Relaxed structures: amorphous SiO2/HfO2 with an oxide layer of 50% P and 50% Sc

Each slab has the added oxide between SiO2 below and HfO2 above. Learned potentials melted, quenched and relaxed it. DFT then relaxed only its middle, for up to 12 steps.

A slab (Hf24O112P4Sc4Si24), relaxed in r2SCAN:
168
Lattice="10.5 0 0 0 10.5 0 0 0 30" pbc="T T F"
O 3.003 5.303 5.381
O 2.218 7.992 5.414
O 0.328 6.162 5.614
O 0.389 10.054 5.651
O 3.007 0.001 5.944
O 3.948 2.685 5.934
Si 1.937 6.441 5.919
O 8.006 0.011 6.072
O 9.13 8.247 6.14
Si 4.059 4.326 6.227
O 5.602 4.932 6.161
Si 1.809 9.397 6.176
O 8.254 5.712 6.378
Si 9.46 9.825 6.435
Si 9.542 6.713 6.492
Si 3.913 1.186 6.653
O 5.473 0.71 6.809
Si 6.841 5.403 7.158
Si 6.946 0.243 7.315
O 2.064 6.485 7.544
O 3.537 4.511 7.707
O 1.465 8.93 7.739
O 9.767 10.467 7.925
O 6.519 6.773 7.982
O 10.076 6.903 8.018
O 3.166 1.264 8.099
O 7.048 4.171 8.213
O 6.835 9.361 8.185
O 7.665 1.368 8.266
Si 1.074 7.456 8.379
Si 9.141 1.09 8.941
Si 6.793 7.977 9.04
O 10.055 2.446 9.177
Si 3.427 4.117 9.248
Si 3.699 0.648 9.506
O 2.13 3.214 9.581
O 4.838 3.368 9.566
Si 6.373 3.898 9.653
O 3.362 9.559 9.673
O 5.343 0.719 9.81
O 1.103 7.301 9.981
O 5.458 8.006 9.961
Si 0.597 3.225 10.121
O 3.374 5.469 10.114
O 7.994 7.845 10.125
O 0.224 4.785 10.194
O 9.134 0.57 10.495
O 6.332 5.264 10.53
O 7.261 2.916 10.573
Si 4.3 8.761 10.767
O 3.399 1.297 11.01
Si 0.501 6.164 10.987
Si 4.943 0.825 11.431
O 0.378 2.426 11.511
Si 3.315 6.099 11.587
O 9.571 6.464 11.646
O 3.436 7.687 11.569
Si 8.306 7.484 11.697
Si 9.714 1.33 11.835
O 4.897 9.778 11.906
Si 6.158 5.462 12.135
O 1.75 5.803 12.074
Si 7.111 2.696 12.182
O 5.825 1.73 12.4
O 7.04 6.77 12.447
O 4.562 5.538 12.476
O 8.493 2.049 12.646
O 8.683 8.794 12.569
O 10.374 0.266 12.836
O 0.71 8.113 12.783
O 6.744 4.125 12.922
Si 10.147 9.193 13.202
Sc 1.125 6.576 14.102
O 0.428 3.229 14.606
O 1.996 10.483 14.739
O 2.222 4.994 14.859
O 10.283 9.282 14.871
O 10.05 6.343 14.992
O 1.932 7.938 15.331
P 1.317 9.311 15.437
Sc 0.746 1.441 15.544
O 7.134 2.098 15.583
P 1.338 4.002 15.598
O 5.976 6.125 15.648
Sc 6.424 4.033 15.887
O 9.475 1.655 16.38
O 1.993 2.806 16.476
P 7.994 1.346 16.602
O 5.189 8.427 16.592
O 7.832 10.319 16.649
Sc 9.356 6.097 16.715
P 6.083 7.187 16.71
O 0.553 4.756 16.76
O 7.603 7.564 16.898
O 1.104 9.831 16.853
O 4.932 3.646 16.97
O 8.008 4.544 16.974
O 7.598 1.88 18.043
O 5.628 6.767 18.154
O 9.952 7.825 18.239
Hf 8.198 9.098 18.307
O 2.671 7.859 18.515
O 2.803 5.257 18.571
Hf 4.471 8.846 18.582
O 2.988 10.317 18.645
O 9.698 5.292 18.733
O 9.776 10.304 18.717
Hf 4.352 3.882 18.791
Hf 1.052 4.179 18.758
Hf 1.096 9.176 18.849
O 6.298 9.832 18.789
Hf 8.203 3.797 18.954
O 6.311 4.472 19.148
O 10.137 2.766 19.163
O 2.447 2.82 19.34
O 4.845 2.15 19.708
O 7.854 7.599 19.801
Hf 6.391 0.912 20.133
Hf 6.256 6.257 20.145
Hf 2.787 6.579 20.134
Hf 3.041 1.097 20.157
Hf 9.625 1.139 20.21
Hf 9.696 6.69 20.151
O 4.606 7.658 20.231
O 7.905 2.335 20.43
O 0.964 7.782 20.389
O 1.103 0.156 20.509
O 4.416 5.144 20.619
O 1.047 5.176 20.552
O 8.096 10.282 20.642
O 8.131 5.199 20.665
O 4.619 10.36 20.708
O 2.806 1.056 22.292
O 6.303 1.056 22.289
O 9.804 1.058 22.29
O 2.806 6.303 22.276
O 6.309 6.307 22.275
O 9.813 6.304 22.273
O 2.809 3.774 22.475
O 6.307 3.777 22.468
O 9.808 3.776 22.473
O 2.807 9.028 22.48
O 6.306 9.03 22.484
O 9.809 9.03 22.477
Hf 1.059 4.891 22.756
Hf 4.558 4.893 22.755
Hf 8.058 4.894 22.754
Hf 1.058 10.145 22.771
Hf 4.557 10.146 22.776
Hf 8.058 10.146 22.773
Hf 2.808 2.309 23.874
Hf 6.307 2.312 23.869
Hf 9.806 2.31 23.872
Hf 2.807 7.552 23.864
Hf 6.308 7.554 23.865
Hf 9.809 7.553 23.861
O 1.053 1.011 24.246
O 4.559 1.014 24.249
O 8.055 1.016 24.245
O 1.057 6.255 24.232
O 4.561 6.261 24.227
O 8.06 6.261 24.227
O 1.058 3.454 24.289
O 4.559 3.458 24.29
O 8.055 3.46 24.288
O 1.058 8.697 24.293
O 4.554 8.701 24.299
O 8.061 8.702 24.294

A slab (Hf24O112P4Sc4Si24), relaxed in r2SCAN:
168
Lattice="10.5 0 0 0 10.5 0 0 0 29" pbc="T T F"
O 2.867 2.865 5.143
O 5.545 3.432 5.109
O 0.218 3.483 5.104
O 0.972 0.906 5.241
O 7.656 1.917 5.178
O 0.403 8.743 5.298
O 8.999 10.304 5.298
O 10.279 6.094 5.415
O 8.203 4.44 5.514
Si 1.363 2.436 5.631
Si 7.058 3.302 5.726
O 2.228 7.192 5.827
Si 0.024 10.211 5.819
Si 9.795 4.607 5.865
Si 7.805 0.562 6.043
Si 4.264 2.882 5.989
Si 0.621 7.326 6.038
O 6.435 10.212 6.039
O 4.045 9.175 6.288
O 4.459 1.349 6.517
Si 3.308 7.849 6.836
Si 5.028 10.358 6.821
O 4.31 6.599 7.126
O 4.238 3.925 7.246
O 1.403 2.57 7.253
O 6.815 3.069 7.297
O 10.083 4.404 7.476
O 0.079 10.281 7.457
O 8.265 0.832 7.588
O 0.199 7.421 7.623
O 2.075 5.135 7.658
Si 3.682 5.298 7.88
Si 1.043 3.939 8.053
O 2.537 8.238 8.225
O 5.268 10.115 8.4
Si 9.358 0.05 8.509
Si 5.699 3.576 8.62
Si 1.114 7.939 8.86
O 4.86 2.202 9.005
O 4.743 4.959 9.112
O 8.58 9.397 9.374
O 9.872 1.244 9.461
Si 5.311 0.749 9.598
O 1.327 3.618 9.599
O 6.819 3.679 9.808
O 0.667 9.235 9.777
O 6.833 1.009 10.122
O 1.193 6.997 10.227
Si 7.01 2.479 10.868
O 4.427 0.522 10.977
Si 9.708 1.472 11.038
Si 8.561 9.242 11.002
Si 1.661 3.175 11.121
Si 0.603 8.259 11.129
O 8.53 2.525 11.368
O 9.529 7.993 11.447
O 0.67 1.951 11.533
O 3.161 2.727 11.511
O 7.103 8.892 11.61
O 9.257 0.047 11.692
O 5.83 2.481 11.998
O 1.292 4.485 12.004
Si 4.366 1.787 12.056
O 1.355 8.918 12.374
O 5.213 7.389 12.955
Si 6.612 8.283 13.018
O 9.8 3.33 13.4
Si 0.551 4.359 13.418
O 5.574 4.846 13.542
O 7.395 6.81 13.464
O 4.069 1.366 13.646
P 5.828 6.226 13.905
Si 0.866 9.463 13.852
O 0.126 5.727 14.12
O 0.973 0.527 14.153
O 9.921 8.898 14.197
O 6.721 9.191 14.305
O 1.46 3.628 14.589
Sc 9.265 7.128 14.568
Hf 10.405 2.1 14.768
O 1.99 8.713 14.828
O 8.52 1.328 14.891
O 6.043 1.429 15.061
P 4.434 1.395 15.186
O 5.643 6.699 15.345
O 4.046 0.091 15.869
P 7.371 1.294 15.878
O 3.946 2.629 15.899
O 2.979 6.807 16.11
P 1.87 7.857 16.091
Sc 6.607 8.326 16.144
Sc 0.913 4.926 16.166
O 0.556 7.092 16.155
O 8.234 7.125 16.167
O 10.162 3.253 16.369
O 7.408 10.455 16.648
O 7.438 2.406 16.901
O 2.072 8.765 17.337
O 2.334 4.714 17.642
O 2.293 1.391 17.835
O 4.785 8.324 17.796
O 10.24 5.123 17.922
O 4.871 1.36 18.038
O 4.88 4.814 17.979
O 7.702 4.939 17.98
Hf 3.738 6.445 18.028
O 9.807 1.29 18.074
Hf 3.582 3.047 18.112
Hf 8.952 3.366 18.054
O 7.427 8.434 18.056
O 9.981 8.487 18.085
Hf 3.566 10.242 18.054
Sc 8.706 6.72 18.213
Hf 8.781 10.044 18.352
O 2.138 6.726 19.254
Hf 0.918 1.386 19.402
O 7.381 2.997 19.529
Hf 0.997 4.933 19.476
Hf 6.316 4.858 19.455
Hf 6.068 8.348 19.51
Hf 0.881 8.388 19.48
O 2.081 10.076 19.518
Hf 6.129 1.454 19.575
O 2.109 3.143 19.61
O 7.315 10.321 19.667
O 10.099 3.245 19.823
O 7.272 6.651 19.766
O 4.791 3.134 19.918
O 4.762 6.661 19.868
O 4.739 10.075 19.867
O 10.151 6.65 19.979
O 10.08 10.14 19.994
O 0.698 1.402 21.59
O 5.947 1.401 21.588
O 0.7 4.903 21.591
O 5.95 4.903 21.59
O 0.699 8.402 21.589
O 5.949 8.401 21.59
O 3.42 1.4 21.784
O 8.671 1.399 21.784
O 3.42 4.898 21.785
O 8.671 4.899 21.785
O 3.421 8.397 21.785
O 8.67 8.399 21.785
Hf 4.534 3.148 22.073
Hf 9.786 3.148 22.073
Hf 4.535 6.649 22.075
Hf 9.785 6.65 22.074
Hf 4.534 10.149 22.073
Hf 9.784 10.149 22.072
Hf 1.948 1.397 23.173
Hf 7.198 1.397 23.174
Hf 1.949 4.897 23.176
Hf 7.199 4.897 23.175
Hf 1.949 8.396 23.175
Hf 7.199 8.397 23.174
O 0.652 3.151 23.547
O 5.903 3.151 23.545
O 0.652 6.653 23.549
O 5.902 6.652 23.549
O 0.653 10.151 23.547
O 5.902 10.152 23.546
O 3.095 3.147 23.599
O 8.345 3.147 23.598
O 3.093 6.645 23.598
O 8.343 6.647 23.597
O 3.094 10.147 23.596
O 8.344 10.147 23.596

A slab (Hf24O112P4Sc4Si24), relaxed in r2SCAN:
168
Lattice="10.5 0 0 0 10.5 0 0 0 29" pbc="T T F"
O 1.528 5.65 5.011
O 10.086 7.745 5.111
O 2.357 2.89 5.213
O 7.409 8.107 5.199
O 4.692 8.739 5.152
O 2.846 0.21 5.26
O 0.362 1.265 5.287
O 3.949 4.829 5.636
O 2.122 8.178 5.631
Si 0.961 7.053 5.693
O 8.904 10.155 5.68
Si 1.901 1.433 5.774
Si 2.369 4.428 5.766
Si 8.849 8.543 5.832
O 8.444 2.309 5.912
O 6.804 4.389 5.925
Si 3.306 9.261 5.859
Si 5.981 8.136 5.963
Si 9.491 1.085 6.132
Si 5.364 5.053 6.406
O 5.612 6.641 6.446
Si 8.04 3.655 6.735
O 9.398 4.539 6.987
O 1.598 4.3 7.222
O 0.579 6.617 7.21
O 6.166 9.104 7.27
O 1.927 1.31 7.407
O 8.875 8.168 7.406
O 3.611 9.394 7.458
O 9.86 1.13 7.719
Si 0.256 5.11 7.725
O 5.057 4.369 7.837
O 7.438 3.297 8.213
Si 4.966 9.235 8.349
Si 0.757 1.27 8.524
Si 6.205 4.089 8.925
Si 8.524 8.608 8.962
O 4.962 7.798 9.152
O 0.077 4.987 9.307
O 6.656 5.549 9.366
O 8.346 10.167 9.491
O 5.217 10.385 9.453
O 0.547 2.462 9.619
O 1.223 0.211 9.686
O 7.446 7.787 9.747
O 1.647 6.942 9.893
O 5.47 3.226 10.04
Si 6.053 6.912 10.034
O 9.844 8.584 10.257
Si 1.029 5.519 10.502
Si 0.831 1.377 10.825
Si 0.665 7.739 10.936
Si 9.078 10.034 10.965
O 2.083 4.5 11.128
Si 5.064 10.434 11.08
O 9.979 0.756 11.453
O 5.547 6.59 11.481
O 3.524 10.266 11.461
Si 5.529 2.867 11.592
O 0.117 6.346 11.608
O 5.725 1.274 11.653
O 1.408 8.858 11.712
O 1.744 2.041 11.933
O 5.878 9.262 11.881
O 6.888 3.547 12.161
O 4.111 3.22 12.274
Si 2.511 3.458 12.309
O 8.204 9.759 12.262
Si 2.734 9.322 12.535
P 6.936 9.279 13.079
O 3.597 8.175 13.152
O 9.148 3.333 13.299
Sc 5.091 6.944 13.448
O 7.104 7.862 13.503
P 7.638 3.519 13.572
O 2.056 10.361 13.572
O 1.944 3.845 13.76
O 10.306 9.138 13.953
O 4.225 5.361 14.133
O 6.512 10.259 14.132
O 7.235 4.82 14.22
O 7.077 2.295 14.282
Hf 0.198 2.802 14.61
P 0.874 9.942 14.561
O 0.341 0.88 14.885
O 9.323 6.3 15.3
Hf 3.158 4.684 15.521
O 1.554 5.865 15.614
Sc 7.379 6.271 15.637
O 5.619 7.414 15.63
O 1.651 9.268 15.664
Hf 5.991 1.379 15.764
O 4.754 2.926 15.935
O 9.511 3.117 15.986
O 1.903 2.993 16.109
Si 0.098 6.207 16.226
O 4.955 0.13 16.996
O 2.43 0.757 17.241
O 0.138 7.531 17.242
O 6.959 2.198 17.265
O 3.951 5.199 17.343
O 7.548 7.396 17.342
Hf 5.616 8.542 17.279
P 2.096 2.228 17.427
O 7.098 4.827 17.405
O 10.352 5.106 17.443
O 7.373 9.93 17.486
Sc 1.789 8.978 17.623
O 3.672 8.229 17.706
O 10.477 10.065 17.659
Sc 8.872 3.598 17.773
Hf 5.35 3.639 17.9
Hf 8.986 8.735 17.974
O 0.824 2.458 18.253
O 3.306 2.705 18.271
Hf 3.931 0.646 18.941
Hf 7.145 0.839 18.992
O 8.863 1.977 19.001
Hf 3.592 6.444 19.022
O 5.57 7.273 18.954
Hf 0.312 6.138 19.149
Hf 7.274 6.138 19.074
Hf 0.035 0.815 19.158
O 5.451 2.035 19.22
O 1.819 7.492 19.157
O 9.02 7.343 19.402
O 5.508 4.81 19.537
O 8.903 4.774 19.534
O 1.994 5.015 19.542
O 5.485 9.991 19.51
O 2.007 10.313 19.508
O 8.87 10.03 19.597
O 0.207 0.752 21.189
O 3.707 0.751 21.192
O 7.21 0.753 21.191
O 0.21 6 21.189
O 3.708 6.001 21.186
O 7.208 6.003 21.189
O 0.212 3.475 21.385
O 3.71 3.474 21.386
O 7.21 3.476 21.384
O 0.214 8.726 21.387
O 3.711 8.724 21.387
O 7.21 8.726 21.386
Hf 1.961 4.589 21.673
Hf 5.46 4.59 21.672
Hf 8.961 4.589 21.671
Hf 1.963 9.839 21.677
Hf 5.461 9.84 21.676
Hf 8.962 9.839 21.674
Hf 0.211 2.003 22.774
Hf 3.711 2.004 22.776
Hf 7.211 2.004 22.774
Hf 0.212 7.253 22.773
Hf 3.71 7.252 22.773
Hf 7.209 7.253 22.773
O 1.958 0.711 23.146
O 5.46 0.711 23.146
O 8.961 0.707 23.146
O 1.963 5.96 23.143
O 5.459 5.96 23.143
O 8.959 5.957 23.143
O 8.961 3.149 23.197
O 1.961 3.152 23.203
O 5.461 3.151 23.2
O 1.961 8.401 23.205
O 5.46 8.401 23.201
O 8.961 8.398 23.197

A slab (Hf24O112P4Sc4Si24), relaxed in r2SCAN:
168
Lattice="10.5 0 0 0 10.5 0 0 0 30" pbc="T T F"
O 2.196 9.582 5.421
O 3.457 1.497 5.56
O 4.907 9.695 5.579
O 2.229 6.995 5.706
O 3.56 4.339 5.803
O 10.252 8.343 5.936
Si 3.481 10.419 5.991
Si 1.383 8.343 6.139
O 7.583 8.795 6.191
Si 3.714 2.834 6.49
Si 2.72 5.62 6.469
O 10.402 2.577 6.7
Si 6.082 9.27 6.656
O 9.355 0.16 6.776
O 1.267 4.969 6.79
Si 9.071 9.065 6.847
O 5.261 2.635 7.01
O 6.335 0.138 7.471
Si 0.986 3.529 7.464
O 5.471 8.047 7.519
Si 9.438 1.567 7.557
O 2.467 2.821 7.587
O 3.37 10.364 7.631
O 7.912 2.169 7.709
O 3.667 6.087 7.716
O 1.453 8.596 7.745
Si 6.341 1.71 7.826
O 9.073 8.654 8.435
Si 4.519 7.212 8.528
Si 2.511 9.425 8.649
O 0.241 3.894 8.838
O 10.253 1.353 8.95
O 9.43 6.233 9.176
O 3.45 8.221 9.239
O 6.031 1.61 9.455
O 5.305 6.223 9.511
Si 8.871 7.709 9.689
O 1.807 10.364 9.752
Si 10.15 4.919 9.917
O 7.333 7.574 10.115
Si 0.755 1.044 10.172
O 1.607 2.376 10.585
O 9.026 4.219 10.839
Si 6.202 6.637 10.769
Si 6.188 0.786 10.85
O 9.526 8.555 10.904
O 7.629 0.021 11.021
O 0.905 5.008 11.017
O 4.852 10.361 11.14
O 10.285 0.548 11.361
Si 1.909 3.737 11.444
O 6.88 5.401 11.54
Si 9.082 9.976 11.642
O 5.174 7.413 11.74
O 3.358 4.267 11.756
O 6.112 1.916 12.033
Si 8.21 4.73 12.145
O 2.643 8.852 12.169
Si 3.824 9.996 12.383
O 3.067 0.895 12.786
O 1.397 3.256 12.99
O 7.946 3.309 12.96
O 9.026 5.718 13.134
O 0.298 7.528 13.223
Si 5.592 7.883 13.246
O 7.171 8 13.216
O 9.088 9.695 13.21
P 6.509 2.756 13.261
Si 1.875 7.983 13.328
O 5.646 3.972 13.361
O 4.789 9.293 13.524
O 2.433 6.455 13.567
Si 2.393 2.065 13.692
Sc 3.97 5.006 13.658
Sc 0.528 5.487 13.755
Hf 8.899 7.918 14.089
O 5.24 6.628 14.194
O 6.443 1.944 14.532
O 3.495 2.903 14.468
O 1.321 1.323 14.648
O 1.924 9.006 14.598
O 0.202 5.694 15.596
O 4.333 4.86 15.703
O 9.967 8.784 15.681
O 9.777 1.813 15.893
O 7.282 9.75 15.913
Hf 5 2.9 15.967
O 6.769 4.193 16.028
O 7.845 7.128 15.977
Si 1.056 9.012 15.956
P 0.718 1.466 16.073
Hf 5.946 6.074 16.134
O 4.202 0.827 16.293
O 4.95 7.979 16.441
O 1.08 0.013 16.667
Sc 8.044 2.841 16.771
Hf 5.562 9.849 16.803
O 1.701 7.923 16.919
O 1.594 2.308 16.982
O 6.461 1.782 17.247
Hf 8.429 8.68 17.222
Hf 0.374 6.206 17.558
O 4.192 2.902 17.893
Hf 3.519 7.251 17.896
Hf 3.076 1.107 18.011
O 5.197 5.965 18.038
O 2.147 5.824 18.207
O 9.911 7.824 18.239
O 3.703 9.491 18.156
O 9.342 2.403 18.3
O 6.795 9.176 18.417
O 9.442 5.1 18.498
O 7.318 3.846 18.611
O 9.245 10.407 18.629
Hf 5.731 2.548 19.181
P 9.03 1.335 19.266
O 1.889 0.388 19.489
P 8.304 4.739 19.499
O 4.595 0.899 19.562
O 7.507 1.29 19.764
O 7.452 5.993 19.807
O 3.951 7.445 19.786
Sc 5.446 5.86 20.062
Hf 3.629 9.504 20.234
Hf 7.224 9.802 20.334
Hf 0.26 9.906 20.346
O 9.901 1.284 20.498
O 5.343 3.904 20.551
O 8.79 3.935 20.664
O 1.83 8.781 20.844
O 8.93 8.972 20.808
O 5.521 9.026 20.862
O 0.174 4.978 22.48
O 3.674 4.977 22.481
O 7.176 4.979 22.48
O 0.174 10.226 22.462
O 3.671 10.225 22.461
O 7.173 10.226 22.463
O 0.176 2.455 22.671
O 3.679 2.452 22.67
O 7.178 2.455 22.672
O 0.174 7.7 22.663
O 3.676 7.7 22.664
O 7.175 7.7 22.663
Hf 1.925 8.817 22.946
Hf 5.426 8.817 22.946
Hf 8.926 8.816 22.946
Hf 1.927 3.569 22.966
Hf 5.427 3.569 22.967
Hf 8.926 3.571 22.966
Hf 0.176 0.98 24.049
Hf 3.676 0.978 24.049
Hf 7.177 0.98 24.05
Hf 0.175 6.236 24.059
Hf 3.675 6.237 24.06
Hf 7.175 6.237 24.061
O 1.923 4.944 24.435
O 5.425 4.945 24.434
O 8.924 4.944 24.435
O 1.927 10.192 24.414
O 5.424 10.191 24.413
O 8.928 10.189 24.414
O 1.927 2.13 24.486
O 5.428 2.129 24.488
O 8.927 2.129 24.488
O 1.924 7.386 24.479
O 5.425 7.387 24.481
O 8.925 7.386 24.481

A slab (Hf24O112P4Sc4Si24), relaxed in r2SCAN:
168
Lattice="10.5 0 0 0 10.5 0 0 0 30" pbc="T T F"
O 2.8 1.732 5.405
O 3.78 4.45 5.499
O 2.109 9.531 5.638
O 5.702 6.305 5.753
O 2.849 6.98 5.83
Si 4.111 5.93 6.149
Si 3.501 2.99 6.188
O 8.087 7.658 6.224
Si 2.239 0.499 6.336
O 0.204 7.961 6.536
Si 1.842 8.138 6.479
O 8.111 5.045 6.626
Si 7.133 6.383 6.626
O 4.866 2.257 6.678
O 9.102 10.183 6.741
O 0.777 1.049 6.763
Si 9.228 8.556 6.993
O 8.94 2.442 7.051
Si 9.775 1.052 7.35
O 2.535 3.349 7.452
O 3.264 0.193 7.617
Si 8.142 3.76 7.651
O 4.159 5.885 7.773
O 6.579 3.515 7.929
O 2.259 8.384 8.048
Si 5.511 2.351 8.152
O 6.653 6.576 8.168
O 4.837 8.443 8.182
Si 3.508 9.333 8.511
Si 5.133 6.892 8.616
O 8.918 8.432 8.584
O 6.283 1.079 8.798
O 9.939 0.973 8.97
Si 2.794 3.078 9.021
O 4.367 2.756 9.221
O 8.663 4.085 9.162
O 1.825 1.897 9.52
O 2.466 4.347 10.014
O 3.594 9.582 10.084
Si 0.375 1.597 10.152
O 4.914 6.721 10.214
Si 8.561 8.575 10.193
O 7.435 9.741 10.249
Si 6.78 0.706 10.285
Si 8.606 3.293 10.566
O 7.747 1.926 10.731
O 7.99 7.111 10.667
O 10.165 2.918 10.766
O 5.46 0.628 11.191
O 0.513 0.576 11.343
P 5.069 5.585 11.32
O 7.862 4.413 11.442
O 9.616 8.982 11.37
Si 4.274 10.073 11.473
Si 2.395 4.506 11.638
Si 7.848 5.983 11.817
O 3.665 5.593 12.028
O 0.983 5.085 12.132
O 3.101 0.306 12.267
O 2.844 3.103 12.306
O 6.206 6.123 12.282
Si 10.217 10.136 12.397
O 4.835 8.889 12.463
O 9.053 6.102 12.866
Si 10.263 5.024 13.264
O 0.96 9.584 13.322
O 9.239 0.424 13.399
O 9.703 3.562 13.524
Si 2.297 10.434 13.634
Si 2.906 2.737 13.905
O 5.672 0.287 13.963
Si 4.895 9.299 14.068
O 1.985 1.43 14.208
O 4.436 2.378 14.432
O 0.479 5.82 14.489
O 3.35 9.581 14.529
Sc 8.869 2.027 14.636
O 6.882 2.328 14.671
O 2.565 4.073 14.659
P 5.631 1.518 14.916
O 5.761 8.487 15.099
O 0.349 8.06 15.593
P 0.219 6.581 15.807
O 9.514 3.305 16.155
O 5.434 0.977 16.33
O 8.498 0.608 16.395
O 9.383 6.109 16.362
Sc 10.049 9.745 16.437
Sc 2.975 4.688 16.465
Sc 6.798 9.409 16.558
O 1.17 0.386 16.706
O 4.658 5.622 16.729
O 1.426 6.107 16.701
O 8.445 8.463 16.82
O 1.459 3.181 16.964
P 10.495 3.371 17.267
Hf 8.322 6.846 18.031
O 6.374 7.833 18.06
O 10.324 4.588 18.245
O 10.187 2.201 18.29
O 3.459 2.375 18.281
Hf 1.793 1.095 18.429
O 6.812 2.406 18.387
O 10.02 10.141 18.446
O 6.71 10.335 18.425
O 3.439 10.363 18.441
O 3.077 5.015 18.543
O 6.919 5.344 18.476
O 3.217 7.556 18.479
Hf 4.981 6.346 18.556
O 10.29 7.364 18.559
Hf 8.403 1.064 18.65
Hf 5.09 1.242 18.7
Hf 1.55 6.448 18.874
Hf 6.862 3.857 19.897
O 8.327 7.85 19.894
Hf 3.275 9.009 19.942
O 1.533 2.603 20.025
Hf 3.314 3.645 19.984
Hf 10.178 8.892 19.988
Hf 6.633 8.969 19.978
Hf 10.218 3.636 20.105
O 8.537 2.513 20.169
O 5.076 2.606 20.215
O 4.994 7.843 20.231
O 5.018 5.113 20.307
O 1.511 7.915 20.307
O 1.498 10.409 20.251
O 8.6 5.02 20.449
O 1.378 5.149 20.448
O 5.039 10.43 20.411
O 8.44 10.372 20.401
O 3.253 3.996 22.076
O 6.752 3.995 22.078
O 10.252 3.997 22.079
O 3.253 9.245 22.076
O 6.752 9.246 22.077
O 10.251 9.247 22.075
O 3.253 1.272 22.272
O 6.753 1.273 22.274
O 10.252 1.274 22.273
O 3.253 6.523 22.274
O 6.754 6.522 22.273
O 10.254 6.525 22.27
Hf 1.502 0.16 22.558
Hf 5.003 0.16 22.561
Hf 8.501 0.161 22.56
Hf 1.502 5.411 22.561
Hf 5.003 5.41 22.561
Hf 8.503 5.41 22.561
Hf 3.253 2.746 23.659
Hf 6.753 2.748 23.661
Hf 10.253 2.746 23.661
Hf 3.253 7.996 23.661
Hf 6.754 7.995 23.66
Hf 10.253 7.995 23.659
O 1.506 4.041 24.033
O 4.999 4.041 24.034
O 8.499 4.042 24.035
O 1.501 9.291 24.032
O 5.002 9.29 24.034
O 8.501 9.291 24.033
O 1.502 1.6 24.084
O 5.002 1.6 24.085
O 8.503 1.602 24.086
O 1.502 6.85 24.086
O 8.505 6.85 24.086
O 5.003 6.85 24.085
